Relaxed point defects in YNiAl2 (Cmcm)

Each is one defect in a periodic cell, named by the atoms that it adds and removes. Nearby atoms may have rearranged, and its site needn't be the most stable one. Unless it was free, the lattice is the bulk crystal's, which may come from another functional.

One Y vacancy (Al24Ni12Y11), relaxed in PBEsol:
47
Lattice="0 10.1443 0 6.029 -5.0721 -6.8092 -6.029 5.0721 -6.8092" pbc="T T T"
Al 0 3.351 -13.224
Ni 0 7.967 -11.916
Al 2.024 -1.582 -10.588
Al 0 3.351 -10.608
Al -2.024 8.563 -10.588
Al 1.955 1.546 -9.904
Al -1.955 11.69 -9.904
Al 0 6.709 -9.828
Y 4.027 -0.626 -8.498
Ni 0 2.186 -8.477
Ni 4.012 2.178 -8.512
Y -2.002 4.446 -8.525
Y 2.002 4.446 -8.525
Ni -2.017 7.25 -8.511
Ni 2.017 7.25 -8.511
Y -4.027 9.518 -8.498
Y 0 9.547 -8.541
Ni -4.012 12.322 -8.512
Al 2.016 1.591 -7.193
Al 0 6.67 -7.181
Al -2.016 11.735 -7.193
Al -4.074 6.618 -7.119
Al 4.074 6.618 -7.119
Al 1.998 -1.61 -6.447
Al -4.005 3.491 -6.435
Al 0 3.482 -6.43
Al 4.005 3.491 -6.435
Al -1.998 8.535 -6.447
Ni 3.984 -2.14 -5.107
Y 0 0.617 -5.107
Y 4.051 0.62 -5.107
Ni -2.009 2.876 -5.107
Ni 2.009 2.876 -5.107
Y -2.001 5.685 -5.107
Y 2.001 5.685 -5.107
Ni -3.984 8.004 -5.107
Ni 0 7.955 -5.107
Y -4.051 10.764 -5.107
Al 1.998 -1.61 -3.767
Al 0 3.482 -3.784
Al -1.998 8.535 -3.767
Al 2.016 1.591 -3.021
Al 0 6.67 -3.032
Al -2.016 11.735 -3.021
Ni 0 2.186 -1.737
Y 0 9.547 -1.672
Al 0 6.709 -0.386

One Ni vacancy (Al24Ni11Y12), relaxed in PBEsol:
47
Lattice="0 10.1443 0 6.029 -5.0721 -6.8092 -6.029 5.0721 -6.8092" pbc="T T T"
Al 0 3.355 -13.217
Y 0 0.432 -11.916
Al 0 3.355 -10.615
Al 2.088 -1.539 -10.537
Al -2.088 8.605 -10.537
Al 0 6.81 -9.861
Al 2.008 1.566 -9.847
Al -2.008 11.71 -9.847
Y -1.936 4.474 -8.572
Y 1.936 4.474 -8.572
Y 4.093 -0.598 -8.451
Ni 0 2.188 -8.502
Ni 4.016 2.2 -8.498
Ni -2.013 7.272 -8.525
Ni 2.013 7.272 -8.525
Y -4.093 9.546 -8.451
Y 0 9.553 -8.451
Ni -4.016 12.344 -8.498
Al 2.01 1.612 -7.184
Al -4.021 6.638 -7.176
Al 4.021 6.638 -7.176
Al 0 6.689 -7.184
Al -2.01 11.756 -7.184
Al -3.941 3.533 -6.486
Al 3.941 3.533 -6.486
Al 2.029 -1.609 -6.438
Al 0 3.476 -6.436
Al -2.029 8.536 -6.438
Ni 4.017 -2.201 -5.107
Y 0 0.62 -5.107
Y 4.024 0.617 -5.107
Ni -2.015 2.879 -5.107
Ni 2.015 2.879 -5.107
Y -1.999 5.686 -5.107
Y 1.999 5.686 -5.107
Ni -4.017 7.943 -5.107
Ni 0 7.969 -5.107
Y -4.024 10.762 -5.107
Al 2.029 -1.609 -3.776
Al 0 3.476 -3.778
Al -2.029 8.536 -3.776
Al 2.01 1.612 -3.03
Al 0 6.689 -3.03
Al -2.01 11.756 -3.03
Y 0 9.553 -1.763
Ni 0 2.188 -1.712
Al 0 6.81 -0.353

One Al vacancy (Al23Ni12Y12), relaxed in PBEsol:
47
Lattice="0 10.1443 0 6.029 -5.0721 -6.8092 -6.029 5.0721 -6.8092" pbc="T T T"
Y 0 0.697 -11.969
Ni 0 8.027 -11.908
Al 2.029 -1.565 -10.57
Al 0 3.443 -10.627
Al -2.029 8.579 -10.57
Al 2.002 1.571 -9.823
Al 0 6.717 -9.845
Al -2.002 11.716 -9.823
Ni 0 2.19 -8.49
Ni 4.008 2.179 -8.519
Y -1.98 4.453 -8.524
Y 1.98 4.453 -8.524
Ni -1.999 7.269 -8.514
Ni 1.999 7.269 -8.514
Y 0 9.541 -8.521
Ni -4.008 12.323 -8.519
Y 4.123 -0.653 -8.44
Y -4.123 9.491 -8.44
Al 2.02 1.586 -7.172
Al -3.988 6.638 -7.188
Al 3.988 6.638 -7.188
Al 0 6.692 -7.177
Al -2.02 11.73 -7.172
Al 2.011 -1.576 -6.447
Al -3.999 3.497 -6.441
Al 0 3.473 -6.427
Al 3.999 3.497 -6.441
Al -2.011 8.569 -6.447
Ni 3.992 -2.217 -5.087
Y 0 0.614 -5.121
Y 4.058 0.608 -5.108
Ni -2.012 2.885 -5.107
Ni 2.012 2.885 -5.107
Y -2.005 5.697 -5.089
Y 2.005 5.697 -5.089
Ni -3.992 7.927 -5.087
Ni 0 7.966 -5.098
Y -4.058 10.752 -5.108
Al 2.012 -1.585 -3.77
Al 0 3.452 -3.772
Al -2.012 8.56 -3.77
Al 2.041 1.61 -3.042
Al 0 6.688 -3.02
Al -2.041 11.754 -3.042
Ni 0 2.128 -1.683
Y 0 9.564 -1.7
Al 0 6.781 -0.369
